Relaxed point defects in ScFe2Si2 (I4/mmm)

Each is one defect in a periodic cell, named by the atoms that it adds and removes. Nearby atoms may have rearranged, and its site needn't be the most stable one. Unless it was free, the lattice is the bulk crystal's, which may come from another functional.

One interstitial H atom (Fe4HSc2Si4, net moment 9.9 μB), relaxed in r2SCAN with the lattice free:
11
Lattice="3.6943 3.7692 0 1.8468 -1.8844 5.2337 0.0001 -0.0001 -10.4673" pbc="T T T"
Si 1.819 1.799 -9.376
H 3.655 1.873 -4.372
Fe 1.808 -0.011 -2.679
Fe 3.655 1.873 -2.729
Si 5.486 1.882 -1.228
Sc 3.651 -0.028 -0.097
Si 1.797 -1.821 1.092
Fe 1.808 -0.011 2.569
Fe 3.655 1.873 2.57
Si 3.671 -0.019 4.006
Sc 5.506 1.89 5.136
